Relaxed structures from a DFT study of these cases:
- a Ga dangling bond (backed by three N) with added F near the interface of SiO2 on the polar faces of Al0.25Ga0.75N
- a Ga dangling bond (backed by three N) near the interface of SiO2 on the polar faces of Al0.25Ga0.75N

They can include metastable forms and reference structures, such as a clean host or a free molecule. Learned potentials proposed many of the starting structures, and made any amorphous part.

A periodic cell (Al20FGa59H5N75O73Si33), relaxed in r2SCAN:
266
Lattice="11.4786 0 0 -0.4415 11.4701 0 0.8757 -0.6175 24.9292" pbc="T T T"
N 2.292 8.834 0.447
N 8.488 7.172 0.49
N 4.617 11.058 0.583
N 9.397 4.152 0.684
N 6.234 4.889 0.748
N 3.289 5.712 0.723
N 0.154 6.442 0.706
N 5.416 7.928 0.687
N 1.028 3.39 0.848
N 10.749 9.559 0.843
N 7.778 10.319 0.839
N 1.874 0.41 0.864
N 10.368 1.127 0.927
N 7.218 1.899 0.865
N 4.128 2.692 0.952
Ga 10.286 7.709 1.233
Ga 4.088 9.295 1.217
Ga 6.787 0.079 1.348
Ga 3.74 0.843 1.308
Ga 11.148 4.695 1.34
Ga 8.025 5.402 1.254
Ga 1.915 7.028 1.269
Ga 7.213 8.511 1.309
Al 1.046 10.061 1.282
Ga 9.007 2.386 1.403
Ga 2.781 3.969 1.428
Al 5.014 6.17 1.379
Al 9.479 10.849 1.435
Al 0.588 1.651 1.456
Ga 5.905 3.165 1.502
N 8.03 5.448 3.243
N 10.27 7.72 3.212
N 4.104 9.223 3.222
N 1.099 9.979 3.199
N 6.772 0.084 3.299
N 3.725 0.852 3.283
N 0.624 1.642 3.32
N 8.97 2.402 3.346
N 11.166 4.688 3.286
N 5.003 6.217 3.281
N 1.97 7.011 3.257
N 7.155 8.483 3.259
N 9.44 10.791 3.307
N 5.908 3.203 3.415
N 2.806 3.995 3.362
Ga 1.948 0.324 3.873
Ga 10.32 1.12 3.926
Ga 4.12 2.65 3.946
Ga 1.028 3.434 3.946
Ga 9.386 4.207 3.921
Al 6.316 4.975 3.923
Al 3.26 5.746 3.91
Ga 0.161 6.482 3.873
Ga 8.511 7.221 3.894
Al 5.42 7.987 3.871
Al 2.38 8.758 3.884
Ga 10.778 9.5 3.864
Ga 7.658 10.272 3.92
Ga 4.572 11.017 3.918
Ga 7.208 1.868 3.968
N 1.939 0.333 5.816
N 6.323 4.976 5.82
N 3.232 5.753 5.816
N 0.186 6.454 5.849
N 8.521 7.246 5.849
N 5.412 8.025 5.788
N 2.406 8.734 5.813
N 10.772 9.513 5.812
N 10.317 1.109 5.858
N 7.193 1.832 5.904
N 4.116 2.647 5.888
N 0.994 3.445 5.879
N 9.437 4.212 5.868
N 7.621 10.308 5.879
N 4.6 11.003 5.884
Al 11.176 4.7 6.442
Al 1.927 6.98 6.425
Al 6.762 0.083 6.494
Ga 3.699 0.832 6.476
Ga 0.616 1.613 6.458
Ga 8.984 2.393 6.458
Ga 5.905 3.184 6.484
Ga 2.782 3.955 6.456
Ga 8.08 5.463 6.517
Ga 5.008 6.246 6.51
Ga 10.301 7.744 6.458
Ga 7.175 8.507 6.504
Al 4.14 9.256 6.464
Ga 1.056 10.025 6.455
Ga 9.43 10.782 6.456
N 11.17 4.677 8.324
N 1.935 6.949 8.334
N 6.755 0.102 8.393
N 3.673 0.88 8.424
N 0.656 1.568 8.393
N 8.989 2.38 8.377
N 5.883 3.224 8.436
N 2.814 3.909 8.404
N 10.277 7.769 8.405
N 4.177 9.236 8.382
N 1.069 10.081 8.416
N 9.44 10.771 8.395
N 8.036 5.446 8.47
N 5.053 6.242 8.519
N 7.133 8.482 8.472
Al 4.142 2.657 8.918
Ga 0.117 6.465 8.944
Ga 2.381 8.752 8.933
Al 1.957 0.359 9.047
Ga 10.33 1.106 8.995
Ga 7.224 1.9 9.03
Ga 1 3.383 8.986
Ga 9.411 4.162 9.02
Ga 3.27 5.677 9.038
Ga 7.66 10.285 9.02
Al 6.327 4.947 9.137
Ga 8.515 7.242 9.109
Ga 10.779 9.535 9.073
Ga 4.551 11.054 9.066
Al 5.42 8.012 9.163
N 4.146 2.714 10.754
N 10.36 1.138 10.895
N 0.95 3.328 10.927
N 9.43 4.1 10.934
N 0.148 6.492 10.867
N 2.365 8.657 10.869
N 7.704 10.299 10.941
N 1.993 0.355 10.961
N 7.289 1.904 10.978
N 6.333 4.933 11.098
N 3.187 5.664 11.106
N 8.535 7.245 11.051
N 10.826 9.566 11.07
N 4.512 11.049 11.059
Al 1.865 6.934 11.234
N 5.337 8.075 11.153
Ga 2.726 3.787 11.432
Ga 6.787 0.116 11.549
Ga 11.183 4.687 11.506
Ga 9.465 10.854 11.525
Ga 3.747 1.044 11.614
Al 9.057 2.353 11.57
Ga 5.87 3.079 11.578
Ga 1.173 10.045 11.567
Al 0.654 1.543 11.665
Ga 8.175 5.41 11.671
Ga 10.325 7.75 11.744
Ga 7.22 8.545 11.697
Al 3.937 9.346 11.671
Ga 5 6.209 11.811
F 2.438 2.341 12.776
O 5.157 2.012 13.034
O 2.654 9.749 13.109
O 11.668 0.783 13.183
O 6.928 -0.091 13.317
O 9.331 2.088 13.265
O 11.446 5.109 13.254
H 10.544 7.844 13.258
O 8.754 5.263 13.376
O 7.483 8.879 13.478
O 5.019 6.004 13.63
O 9.05 10.988 13.819
Si 10.282 1.009 13.99
Si 7.476 10.373 14.072
Si 10.141 5.224 14.19
Si 5.266 2.296 14.644
O 3.314 7.705 14.587
Si 3.001 9.283 14.675
O 6.448 3.428 14.771
Si 4.14 6.343 14.938
O 4.366 10.088 14.905
O 3.798 2.769 15.127
O 2.959 5.223 15.121
O 10.2 3.982 15.216
O 10.157 6.534 15.184
O 10.649 1.433 15.507
O 5.641 1.038 15.578
O 6.889 10.439 15.592
O 1.191 3.196 15.679
Si 2.709 3.758 15.784
O 1.894 9.516 15.827
O 7.794 5.594 15.89
Si 5.358 10.929 15.865
Si 11.1 2.925 16.009
Si 7.17 4.079 16.073
O 5.013 6.538 16.329
Si 8.993 6.667 16.283
O 8.67 8.264 16.498
O 8.181 3.008 16.738
O 10.937 9.667 16.654
O 5.968 4.264 17.153
Si 0.979 9.389 17.174
O 3.014 3.869 17.344
Si 9.486 9.395 17.345
O 4.85 10.572 17.35
O 10.662 3.05 17.579
O 8.624 10.747 17.619
Si 5.603 5.755 17.665
O 9.498 6.188 17.748
O 1.072 7.931 17.922
Si 9.105 2.964 18.08
O 1.457 10.53 18.245
O 6.94 6.288 18.473
Si 3.147 4.629 18.739
O 4.419 5.64 18.75
O 9.875 8.905 18.845
Si 5.371 -0.455 18.903
Si 8.48 0.039 18.95
O 8.902 1.587 18.88
Si 8.448 5.784 18.917
O 1.84 5.548 18.98
O 6.903 -0.063 19.139
O 4.487 0.893 19.117
O 8.608 4.171 19.06
Si 1.385 7.068 19.287
Si 1.69 -0.374 19.767
O 3.388 3.426 19.776
O 4.459 9.732 19.797
O 2.096 1.179 19.967
O 2.608 7.821 20.024
Si 3.581 1.855 20.074
Si 9.953 9.835 20.182
O 11.192 10.863 20.175
O 8.906 6.498 20.288
O 11.58 6.882 20.28
O 8.654 10.776 20.262
Si 3.277 9.114 20.726
O 2.154 10.276 20.824
Si 10.189 7.122 21.061
O 10.049 8.716 21.324
O 4.336 1.903 21.499
O 5.786 -0.256 22.076
O 3.649 8.665 22.249
Si 5.245 1.16 22.587
O 10.104 6.454 22.568
O 5.345 4.177 23.236
O 1.555 7.309 23.237
O 6.151 8.634 23.158
O 11.48 4.272 23.283
O 2.751 4.699 23.344
O 6.446 1.931 23.366
O 10.197 1.91 23.38
O 8.778 4.099 23.381
O 7.397 6.249 23.397
O 1.547 0.877 23.493
O 4.679 6.603 23.539
Ga 6.016 10.373 23.518
O 8.203 -0.566 23.561
O 8.735 8.325 23.565
Si 2.697 8.378 23.552
O 10.338 10.345 23.613
O 4.128 0.65 23.729
Ga 7.017 3.712 23.728
Ga 1.187 5.57 23.679
Si 8.954 6.739 23.679
O 1.998 9.86 23.672
Si 10.207 3.456 23.795
Si 4.201 5.07 23.85
Si 6.148 7.233 23.838
Ga 11.281 0.588 23.876
Si 2.715 -0.058 24.032
Si 8.864 9.853 23.995
H 8.056 1.254 24.769
H 1.934 2.763 24.752
H 11.571 9.035 24.751
H 5.097 2.119 24.867

A periodic cell (Al20FGa59H5N75O73Si33, charge +1, net moment 1 μB), relaxed in r2SCAN:
266
Lattice="11.4786 0 0 -0.4415 11.4701 0 0.8757 -0.6175 24.9292" pbc="T T T"
N 2.295 8.836 0.445
N 8.49 7.176 0.49
N 4.621 11.062 0.588
N 9.401 4.155 0.686
N 6.239 4.895 0.748
N 3.294 5.714 0.725
N 0.157 6.444 0.707
N 5.417 7.931 0.687
N 10.751 9.562 0.846
N 7.781 10.323 0.841
N 1.879 0.414 0.865
N 10.371 1.129 0.929
N 7.222 1.903 0.866
N 4.13 2.692 0.948
N 1.031 3.393 0.852
Ga 10.29 7.712 1.232
Ga 4.09 9.297 1.218
Ga 3.742 0.845 1.313
Ga 11.152 4.698 1.341
Ga 8.032 5.407 1.257
Ga 1.916 7.031 1.269
Ga 7.217 8.515 1.308
Al 1.048 10.063 1.282
Ga 6.792 0.082 1.353
Ga 9.012 2.39 1.404
Ga 2.783 3.971 1.431
Al 5.017 6.176 1.382
Al 9.482 10.852 1.437
Al 0.591 1.654 1.458
Ga 5.908 3.169 1.499
N 8.034 5.452 3.246
N 10.274 7.724 3.215
N 4.107 9.227 3.224
N 1.102 9.983 3.201
N 6.776 0.088 3.304
N 3.729 0.855 3.286
N 0.627 1.645 3.323
N 8.974 2.405 3.349
N 11.171 4.692 3.29
N 5.007 6.221 3.283
N 1.974 7.014 3.259
N 7.159 8.486 3.261
N 9.444 10.795 3.312
N 5.911 3.207 3.413
N 2.81 3.998 3.365
Ga 1.951 0.327 3.874
Ga 10.324 1.124 3.927
Ga 4.124 2.653 3.947
Ga 1.032 3.437 3.947
Ga 9.391 4.21 3.921
Al 6.319 4.978 3.922
Al 3.263 5.75 3.91
Ga 0.165 6.486 3.872
Ga 8.515 7.226 3.894
Al 5.425 7.991 3.871
Al 2.384 8.762 3.884
Ga 10.783 9.504 3.864
Ga 7.663 10.275 3.921
Ga 4.576 11.02 3.919
Ga 7.212 1.872 3.968
N 1.944 0.338 5.819
N 6.326 4.978 5.822
N 3.236 5.758 5.818
N 5.417 8.029 5.791
N 2.409 8.739 5.816
N 10.776 9.519 5.816
N 10.321 1.114 5.863
N 7.198 1.837 5.908
N 4.12 2.65 5.891
N 0.998 3.449 5.883
N 9.44 4.216 5.872
N 0.189 6.46 5.851
N 8.525 7.251 5.853
N 7.627 10.312 5.884
N 4.604 11.008 5.888
Al 11.18 4.707 6.44
Al 1.932 6.986 6.424
Al 6.766 0.087 6.494
Ga 3.704 0.837 6.476
Ga 0.621 1.618 6.459
Ga 8.987 2.398 6.459
Ga 5.908 3.187 6.484
Ga 2.788 3.96 6.454
Ga 8.082 5.468 6.512
Ga 5.011 6.25 6.506
Ga 10.306 7.75 6.457
Ga 7.178 8.512 6.503
Al 4.144 9.261 6.463
Ga 1.061 10.031 6.456
Ga 9.435 10.787 6.458
N 11.173 4.686 8.326
N 1.939 6.956 8.336
N 6.764 0.105 8.398
N 3.679 0.884 8.428
N 0.663 1.573 8.396
N 8.995 2.383 8.385
N 5.888 3.225 8.44
N 2.819 3.914 8.404
N 10.281 7.779 8.411
N 4.183 9.239 8.383
N 1.074 10.088 8.421
N 9.447 10.779 8.402
N 8.039 5.451 8.472
N 5.059 6.246 8.52
N 7.139 8.487 8.477
Al 4.144 2.659 8.921
Ga 0.126 6.474 8.94
Ga 2.387 8.76 8.935
Ga 10.344 1.111 9.005
Ga 7.228 1.902 9.033
Ga 1.007 3.388 8.98
Ga 9.416 4.17 9.014
Ga 3.274 5.683 9.034
Ga 7.67 10.291 9.024
Al 1.965 0.365 9.054
Al 6.328 4.948 9.133
Ga 8.523 7.246 9.104
Ga 10.79 9.543 9.08
Ga 4.556 11.055 9.064
Al 5.424 8.015 9.163
N 4.143 2.719 10.76
N 10.375 1.15 10.905
N 0.951 3.343 10.917
N 9.438 4.102 10.937
N 0.15 6.508 10.869
N 2.371 8.666 10.871
N 7.719 10.302 10.948
N 2.005 0.363 10.97
N 7.292 1.906 10.985
N 6.333 4.931 11.098
N 3.19 5.672 11.104
N 8.539 7.25 11.052
N 10.835 9.58 11.084
N 4.521 11.048 11.055
Al 1.873 6.946 11.234
N 5.342 8.077 11.155
Ga 2.725 3.8 11.427
Ga 11.193 4.699 11.5
Ga 6.787 0.116 11.551
Ga 3.761 1.042 11.619
Al 9.056 2.354 11.585
Ga 5.865 3.078 11.585
Ga 1.188 10.057 11.589
Ga 9.473 10.866 11.554
Al 0.688 1.565 11.697
Ga 8.157 5.419 11.664
Ga 10.329 7.759 11.74
Ga 7.216 8.551 11.703
Al 3.941 9.351 11.674
Ga 4.996 6.214 11.815
F 2.379 2.349 12.769
O 5.134 1.991 13.029
O 2.644 9.768 13.107
O 11.663 0.767 13.187
O 6.928 -0.1 13.316
O 9.337 2.089 13.274
O 11.44 5.112 13.25
H 10.516 7.855 13.263
O 8.754 5.217 13.36
O 7.487 8.875 13.48
O 5.025 6.001 13.628
O 9.047 10.987 13.819
Si 10.283 1.005 14.002
Si 7.473 10.369 14.081
Si 10.145 5.213 14.195
O 3.293 7.694 14.545
Si 5.248 2.278 14.644
Si 2.991 9.274 14.669
O 6.434 3.408 14.758
Si 4.127 6.341 14.926
O 4.37 10.058 14.894
O 3.781 2.757 15.118
O 2.952 5.213 15.098
O 10.203 3.983 15.224
O 10.127 6.54 15.155
O 10.648 1.431 15.516
O 5.62 1.017 15.571
O 6.881 10.433 15.595
O 1.184 3.194 15.682
Si 2.703 3.756 15.779
O 1.89 9.504 15.823
O 7.778 5.592 15.852
Si 5.343 10.91 15.865
Si 11.099 2.922 16.024
Si 7.153 4.076 16.057
O 4.989 6.548 16.32
Si 8.967 6.669 16.268
O 8.656 8.266 16.484
O 10.93 9.654 16.643
O 8.171 3.016 16.727
O 5.95 4.273 17.131
Si 0.971 9.38 17.17
O 3.016 3.88 17.334
Si 9.478 9.392 17.336
O 4.824 10.553 17.345
O 10.649 3.052 17.586
O 8.623 10.748 17.606
Si 5.588 5.762 17.653
O 9.481 6.178 17.724
O 1.067 7.923 17.917
Si 9.087 2.966 18.076
O 1.447 10.523 18.238
O 6.932 6.294 18.448
Si 3.142 4.632 18.736
O 4.413 5.643 18.747
O 9.861 8.899 18.836
Si 5.357 -0.459 18.893
Si 8.469 0.037 18.936
O 8.883 1.587 18.869
Si 8.435 5.785 18.904
O 1.833 5.546 18.981
O 6.89 -0.068 19.115
O 4.476 0.892 19.103
O 8.587 4.173 19.053
Si 1.378 7.067 19.285
Si 1.675 -0.378 19.758
O 3.382 3.424 19.766
O 4.451 9.741 19.809
O 2.079 1.176 19.948
O 2.601 7.821 20.025
Si 3.562 1.851 20.054
Si 9.937 9.833 20.173
O 8.637 10.773 20.249
O 11.177 10.859 20.165
O 8.899 6.499 20.273
O 11.572 6.886 20.276
Si 3.263 9.116 20.725
O 2.139 10.277 20.821
Si 10.178 7.124 21.052
O 10.029 8.717 21.318
O 4.309 1.887 21.487
O 5.834 -0.231 22.074
O 3.644 8.68 22.252
Si 5.227 1.167 22.574
O 10.098 6.457 22.561
O 5.348 4.171 23.235
O 1.56 7.305 23.235
O 6.14 8.637 23.158
O 6.423 1.96 23.346
O 11.486 4.271 23.282
O 2.753 4.689 23.349
O 10.194 1.91 23.387
O 8.79 4.106 23.376
O 7.396 6.245 23.4
O 1.551 0.884 23.498
O 4.689 6.592 23.53
Ga 6.017 10.372 23.536
O 8.202 -0.561 23.567
O 8.723 8.327 23.569
Si 2.692 8.382 23.552
O 10.338 10.345 23.613
O 4.137 0.622 23.715
Ga 7.033 3.754 23.73
Ga 1.191 5.569 23.678
Si 8.956 6.742 23.677
O 1.982 9.858 23.678
Si 10.214 3.457 23.797
Si 6.15 7.235 23.838
Ga 11.284 0.588 23.875
Si 4.199 5.068 23.856
Si 2.711 -0.062 24.033
Si 8.865 9.855 23.996
H 8.072 1.254 24.77
H 1.936 2.766 24.755
H 11.571 9.039 24.754
H 5.093 2.12 24.864

A periodic cell (Al20FGa59H5N75O73Si33, charge +2), relaxed in r2SCAN:
266
Lattice="11.4786 0 0 -0.4415 11.4701 0 0.8757 -0.6175 24.9292" pbc="T T T"
N 2.301 8.829 0.445
N 8.494 7.168 0.49
N 4.625 11.056 0.589
N 9.405 4.149 0.691
N 3.298 5.708 0.726
N 0.161 6.438 0.706
N 5.421 7.925 0.686
N 6.243 4.89 0.75
N 10.755 9.554 0.847
N 7.783 10.316 0.845
N 1.885 0.408 0.866
N 10.376 1.122 0.932
N 7.226 1.896 0.869
N 4.134 2.687 0.949
N 1.036 3.388 0.853
Ga 10.292 7.704 1.227
Ga 4.094 9.291 1.215
Ga 3.747 0.838 1.31
Ga 11.157 4.693 1.338
Ga 8.037 5.402 1.255
Ga 1.92 7.026 1.265
Ga 7.22 8.506 1.304
Al 1.053 10.057 1.276
Ga 6.796 0.075 1.35
Ga 9.017 2.383 1.401
Ga 2.788 3.967 1.429
Al 5.021 6.172 1.381
Al 9.486 10.844 1.432
Al 0.597 1.649 1.453
Ga 5.912 3.163 1.496
N 8.039 5.446 3.249
N 10.277 7.718 3.215
N 4.111 9.222 3.225
N 1.105 9.978 3.2
N 6.779 0.082 3.307
N 3.733 0.85 3.287
N 0.631 1.641 3.323
N 11.174 4.688 3.291
N 5.011 6.215 3.285
N 1.977 7.01 3.259
N 7.163 8.48 3.262
N 9.447 10.789 3.312
N 8.978 2.399 3.352
N 5.915 3.2 3.414
N 2.814 3.993 3.366
Ga 1.956 0.319 3.871
Ga 10.33 1.115 3.924
Ga 4.127 2.647 3.946
Ga 1.037 3.432 3.945
Ga 9.396 4.203 3.919
Al 6.322 4.973 3.923
Al 3.267 5.746 3.909
Ga 0.171 6.483 3.868
Ga 8.52 7.22 3.892
Al 5.428 7.985 3.871
Al 2.388 8.757 3.882
Ga 10.789 9.497 3.86
Ga 7.667 10.266 3.918
Ga 4.578 11.013 3.919
Ga 7.215 1.864 3.967
N 1.945 0.336 5.819
N 6.327 4.974 5.825
N 3.237 5.757 5.819
N 5.418 8.027 5.794
N 2.41 8.739 5.817
N 10.778 9.518 5.816
N 10.323 1.11 5.863
N 7.2 1.833 5.911
N 4.122 2.648 5.891
N 1.001 3.448 5.883
N 9.442 4.212 5.874
N 0.19 6.461 5.851
N 8.527 7.248 5.856
N 7.63 10.308 5.886
N 4.605 11.006 5.889
Al 11.183 4.708 6.438
Al 1.934 6.986 6.423
Al 6.766 0.083 6.495
Ga 3.705 0.836 6.478
Ga 0.624 1.618 6.459
Ga 8.988 2.394 6.46
Ga 5.908 3.185 6.486
Ga 2.791 3.96 6.454
Ga 8.082 5.464 6.511
Ga 5.012 6.248 6.508
Ga 10.307 7.748 6.456
Ga 7.177 8.508 6.504
Al 4.144 9.259 6.465
Ga 1.063 10.03 6.457
Ga 9.436 10.784 6.459
N 11.174 4.69 8.324
N 1.939 6.959 8.337
N 6.766 0.102 8.401
N 3.681 0.884 8.429
N 0.664 1.575 8.396
N 8.996 2.381 8.387
N 5.889 3.222 8.443
N 2.82 3.917 8.404
N 10.281 7.784 8.414
N 4.183 9.239 8.386
N 1.073 10.09 8.425
N 9.449 10.78 8.405
N 8.039 5.451 8.471
N 5.059 6.246 8.523
N 7.14 8.488 8.482
Al 4.143 2.658 8.926
Ga 0.132 6.475 8.938
Ga 2.388 8.761 8.941
Ga 10.352 1.109 9.011
Ga 7.228 1.9 9.037
Ga 1.009 3.39 8.978
Ga 9.42 4.17 9.014
Ga 3.274 5.686 9.038
Ga 7.675 10.291 9.033
Al 1.968 0.366 9.06
Al 6.326 4.947 9.137
Ga 8.525 7.244 9.103
Ga 10.796 9.545 9.088
Ga 4.556 11.053 9.066
Al 5.422 8.014 9.169
N 4.136 2.724 10.766
N 10.378 1.158 10.91
N 0.947 3.357 10.911
N 9.437 4.107 10.932
N 0.142 6.524 10.871
N 2.369 8.672 10.876
N 2.009 0.37 10.974
N 7.29 1.909 10.988
N 7.723 10.306 10.954
N 6.33 4.932 11.1
N 3.186 5.68 11.104
N 8.534 7.256 11.053
N 10.836 9.591 11.099
N 4.522 11.049 11.054
Al 1.87 6.954 11.246
N 5.341 8.08 11.159
Ga 2.721 3.811 11.428
Ga 11.186 4.707 11.499
Ga 6.783 0.119 11.555
Ga 3.766 1.044 11.628
Al 9.054 2.362 11.591
Ga 5.858 3.081 11.595
Ga 1.195 10.069 11.611
Ga 9.47 10.877 11.586
Al 0.707 1.583 11.715
Ga 8.149 5.417 11.669
Ga 10.32 7.765 11.732
Ga 7.208 8.555 11.711
Al 3.939 9.356 11.683
Ga 4.992 6.217 11.823
F 2.335 2.351 12.767
O 5.12 1.982 13.027
O 2.632 9.789 13.107
O 11.647 0.753 13.178
O 11.435 5.127 13.245
O 6.923 -0.101 13.317
O 9.335 2.095 13.277
H 10.468 7.873 13.27
O 8.75 5.22 13.359
O 7.486 8.881 13.485
O 5.027 5.999 13.63
O 9.039 10.992 13.814
Si 10.277 1.011 14.009
Si 7.465 10.373 14.092
Si 10.139 5.218 14.192
O 3.29 7.7 14.511
Si 5.238 2.282 14.646
O 6.429 3.408 14.745
Si 2.988 9.279 14.668
Si 4.12 6.35 14.923
O 4.371 10.057 14.881
O 3.771 2.768 15.105
O 2.944 5.224 15.092
O 10.124 6.554 15.142
O 10.204 3.993 15.223
O 10.652 1.441 15.514
O 5.607 1.019 15.569
O 6.872 10.442 15.602
O 1.181 3.205 15.683
Si 2.7 3.768 15.78
O 7.775 5.602 15.835
O 1.895 9.502 15.826
Si 5.33 10.912 15.868
Si 11.099 2.933 16.029
Si 7.147 4.086 16.045
O 4.977 6.566 16.316
Si 8.959 6.68 16.262
O 8.657 8.278 16.472
O 10.936 9.653 16.637
O 8.166 3.028 16.715
O 5.941 4.288 17.111
Si 0.974 9.379 17.174
O 3.02 3.889 17.331
Si 9.483 9.399 17.332
O 4.801 10.55 17.341
O 10.64 3.062 17.585
Si 5.581 5.775 17.646
O 8.634 10.759 17.596
O 9.476 6.186 17.713
O 1.069 7.921 17.917
Si 9.075 2.974 18.07
O 1.447 10.521 18.243
O 6.929 6.306 18.433
Si 3.143 4.636 18.737
O 4.413 5.649 18.745
O 9.861 8.903 18.832
Si 5.352 -0.46 18.889
Si 8.468 0.041 18.925
O 8.869 1.595 18.86
Si 8.43 5.794 18.896
O 8.575 4.181 19.044
O 1.833 5.546 18.986
O 6.89 -0.078 19.092
O 4.479 0.894 19.105
Si 1.378 7.067 19.287
Si 1.673 -0.378 19.762
O 3.385 3.425 19.764
O 4.453 9.745 19.814
O 2.078 1.177 19.949
O 2.6 7.821 20.029
Si 3.56 1.852 20.051
Si 9.932 9.836 20.17
O 8.636 10.781 20.24
O 11.177 10.857 20.172
O 8.896 6.503 20.266
O 11.571 6.893 20.276
Si 3.262 9.118 20.725
O 2.14 10.28 20.827
Si 10.174 7.127 21.046
O 10.016 8.719 21.317
O 4.303 1.884 21.49
O 5.852 -0.224 22.072
O 3.647 8.684 22.255
Si 5.225 1.167 22.57
O 10.099 6.454 22.555
O 5.353 4.165 23.234
O 1.564 7.298 23.235
O 6.14 8.632 23.158
O 6.417 1.964 23.347
O 11.491 4.261 23.287
O 10.191 1.901 23.398
O 8.798 4.105 23.38
O 2.756 4.677 23.353
O 7.398 6.234 23.401
O 1.556 0.881 23.505
O 4.693 6.583 23.527
Si 2.694 8.377 23.549
Ga 6.019 10.367 23.533
O 8.205 -0.566 23.573
O 8.718 8.318 23.574
O 10.342 10.335 23.624
O 4.144 0.606 23.713
Ga 7.041 3.76 23.727
Ga 1.194 5.563 23.672
Si 8.96 6.732 23.673
O 1.978 9.85 23.687
Si 10.219 3.449 23.799
Si 6.153 7.229 23.835
Ga 11.288 0.58 23.869
Si 4.201 5.061 23.856
Si 2.715 -0.07 24.032
Si 8.866 9.846 23.997
H 8.08 1.246 24.772
H 1.941 2.762 24.756
H 11.575 9.031 24.755
H 5.097 2.114 24.864
